Relaxed crystal structures

W3B (Cmcm), relaxed in r2SCAN:
{"group": "Cmcm", "cell": {"a": 3.122, "b": 9.219, "c": 7.377}, "sites": [["W", "4c", 0, 0.0607, 0.25], ["W", "8f", 0, 0.356, 0.0573], ["B", "4c", 0, 0.7559, 0.25]]}
